Relaxed surfaces of RbPt2Zn3 (Cmcm)

Miller indices refer to the conventional cell with roughly a = 11.4 Å, b = 8.1 Å, c = 5.5 Å. A slab's termination, or an adsorbate's site, needn't be the most stable one. Unless it was free, the lattice is the bulk crystal's, which may come from another functional.

A (100) slab (8 Pt, 4 Rb and 12 Zn atoms), relaxed in r2SCAN:
24
Lattice="5.6032 0 0 0 7.9908 0 0 0 27.0029" pbc="T T F"
Rb 1.401 6.567 7.876
Zn 4.202 4.156 8.198
Zn 1.401 1.941 10.334
Pt 0.02 4.074 10.258
Pt 2.782 4.074 10.258
Zn 4.202 6.149 10.532
Zn 4.202 2.053 10.699
Zn 1.401 5.982 11.109
Pt 0.008 0.077 11.408
Pt 2.793 0.077 11.408
Rb 1.401 2.979 13.407
Zn 4.202 0.365 13.5
Zn 1.401 7.626 13.503
Rb 4.202 5.012 13.595
Pt 2.81 7.914 15.595
Pt 5.595 7.914 15.595
Zn 4.202 2.008 15.894
Zn 1.401 5.938 16.304
Zn 1.401 1.841 16.471
Pt 2.821 3.917 16.745
Pt 5.583 3.917 16.745
Zn 4.202 6.049 16.669
Zn 1.401 3.835 18.805
Rb 4.202 1.423 19.126

A (100) slab with H added as an adsorbate (1 H, 8 Pt, 4 Rb and 12 Zn atoms), relaxed in r2SCAN with the first 16 atoms held:
25
Lattice="5.6032 0 0 0 7.9908 0 0 0 27.0029" pbc="T T F"
Rb 1.401 6.567 6.626
Zn 4.202 4.156 6.948
Pt 0.02 4.074 9.008
Pt 2.782 4.074 9.008
Zn 1.401 1.941 9.084
Zn 4.202 6.149 9.282
Zn 4.202 2.053 9.449
Zn 1.401 5.982 9.859
Pt 0.008 0.077 10.158
Pt 2.793 0.077 10.158
Zn 4.202 0.365 12.25
Rb 1.401 2.979 12.157
Rb 4.202 5.012 12.345
Zn 1.401 7.626 12.253
Pt 2.81 7.914 14.345
Pt 5.595 7.914 14.345
Zn 4.202 2.012 14.568
Zn 1.401 1.844 15.217
Zn 1.401 5.984 15.196
Pt 2.853 3.928 15.496
Pt 5.552 3.928 15.496
Zn 4.202 6.086 15.465
Zn 1.401 3.865 17.465
Rb 4.202 1.598 17.871
H 1.401 3.429 18.969

A (100) slab with H added as an adsorbate (1 H, 8 Pt, 4 Rb and 12 Zn atoms), relaxed in r2SCAN with the first 16 atoms held:
25
Lattice="5.6032 0 0 0 7.9908 0 0 0 27.0029" pbc="T T F"
Rb 1.401 6.567 6.626
Zn 4.202 4.156 6.948
Pt 0.02 4.074 9.008
Pt 2.782 4.074 9.008
Zn 1.401 1.941 9.084
Zn 4.202 6.149 9.282
Zn 4.202 2.053 9.449
Zn 1.401 5.982 9.859
Pt 0.008 0.077 10.158
Pt 2.793 0.077 10.158
Zn 4.202 0.365 12.25
Rb 1.401 2.979 12.157
Rb 4.202 5.012 12.345
Zn 1.401 7.626 12.253
Pt 2.81 7.914 14.345
Pt 5.595 7.914 14.345
Zn 4.202 2.045 14.656
Zn 1.401 5.978 15.126
Zn 1.401 1.8 15.261
Zn 4.202 6.043 15.403
Pt 0.031 3.91 15.713
Pt 2.77 3.91 15.713
H 4.202 3.791 16.681
Rb 4.202 0.952 17.797
Zn 1.401 3.662 17.805
